Relaxed structures: P4/nmm BiOBr(001) on P-4m2 AlInP2(001) [zincblende (100)]

2 cells of BiOBr(001) on 2 of AlInP2(001), with [1-10] along [110]; the film is strained by +1.9% and +1.9% in the plane and −2.2% along its normal. The learned potential PET-MAD placed the film on the substrate, for up to three pairs of terminations. DFT then relaxed up to 6 Å on each side of the interface, with the rest of the substrate held and the rest of the film rigid, and the same atoms of each slab alone.

The interface (8 Al, 12 Bi, 12 Br, 8 In, 12 O and 16 P atoms), relaxed in r2SCAN+rVV10:
68
Lattice="3.9996 3.9996 0 -3.9996 3.9996 0 0 0 57.6" pbc="T T F"
In -0.004 0.006 6.619
P -0.002 2.36 6.921
P -0.002 5.654 6.921
Al 1.999 2.001 8.282
Al 1.997 5.999 8.28
P -2.015 4.001 9.599
P 2.019 3.999 9.601
In 0 0 11.144
In 0 4 11.144
P 0 2 12.694
P 0 5.999 12.694
Al -2 2 13.988
Al 2 2 13.988
P -2 4 15.283
P 2 4 15.283
In 0 0 16.832
In 0 4 16.832
P 0 2 18.382
P 0 5.999 18.382
Al -2 2 19.676
Al 2 2 19.676
P -2 4 20.971
P 2 4 20.971
In -3.999 3.999 22.54
In 0 3.999 22.514
P 0.001 2.019 24.075
P 0.001 5.979 24.075
Al -1.999 1.998 25.393
Al -1.999 5.998 25.393
P -2.346 3.998 26.747
P 2.348 3.998 26.748
In 0.001 3.997 27.177
Br 0.006 2.019 29.582
Br 0.006 5.976 29.581
Bi -1.979 3.997 31.094
Bi 1.994 3.997 31.094
O -1.993 1.997 32.304
O -3.993 3.998 32.3
O 0.007 3.997 32.307
O -1.994 5.997 32.304
Bi 0.007 1.989 33.522
Bi 0.007 6.006 33.521
Br -1.994 3.997 35.022
Br 2.006 3.997 35.022
Br 0.006 1.998 37.529
Br 0.006 5.998 37.529
Bi -1.994 3.997 39.041
Bi 2.005 3.997 39.041
O -1.993 1.996 40.258
O -3.994 3.998 40.26
O 0.006 3.998 40.26
O -1.993 5.996 40.258
Bi 0.005 1.997 41.478
Bi 0.005 5.997 41.478
Br -1.994 3.997 42.986
Br 2.006 3.997 42.986
Br 0.006 1.998 45.493
Br 0.006 5.998 45.493
Bi -2 3.998 46.999
Bi 2 3.998 46.999
O -1.994 1.997 48.215
O -3.996 3.998 48.213
O 0.003 3.998 48.213
O -1.995 5.996 48.215
Bi -0.002 1.992 49.425
Bi -0.002 5.992 49.425
Br -1.995 4.003 50.985
Br 2.004 4.003 50.985

The strained slab of P4/nmm BiOBr(001) alone (12 Bi, 12 Br and 12 O atoms), relaxed in r2SCAN+rVV10:
36
Lattice="3.9996 3.9996 0 -3.9996 3.9996 0 0 0 34.56" pbc="T T F"
Br 0.01 2.003 6.553
Br 0.012 6.002 6.555
Bi -1.986 3.983 8.11
Bi 2.014 3.985 8.11
O -1.985 1.996 9.32
O -3.984 3.992 9.321
O 0.015 3.992 9.32
O -1.985 5.995 9.321
Bi 0.018 1.994 10.536
Bi 0.017 5.993 10.537
Br -1.985 3.992 12.043
Br 2.014 3.992 12.043
Br 0.015 1.993 14.55
Br 0.015 5.992 14.55
Bi -1.986 3.992 16.062
Bi 2.014 3.992 16.062
O -1.985 1.991 17.279
O -3.986 3.993 17.281
O 0.014 3.993 17.281
O -1.985 5.99 17.279
Bi 0.014 1.992 18.499
Bi 0.014 5.991 18.499
Br -1.985 3.992 20.007
Br 2.014 3.992 20.007
Br 0.015 1.993 22.514
Br 0.015 5.992 22.514
Bi -1.991 3.993 24.02
Bi 2.008 3.993 24.02
O -1.986 1.991 25.236
O -3.988 3.992 25.234
O 0.012 3.992 25.234
O -1.986 5.991 25.236
Bi 0.006 1.987 26.446
Bi 0.006 5.987 26.446
Br -1.987 3.998 28.006
Br 2.013 3.998 28.006
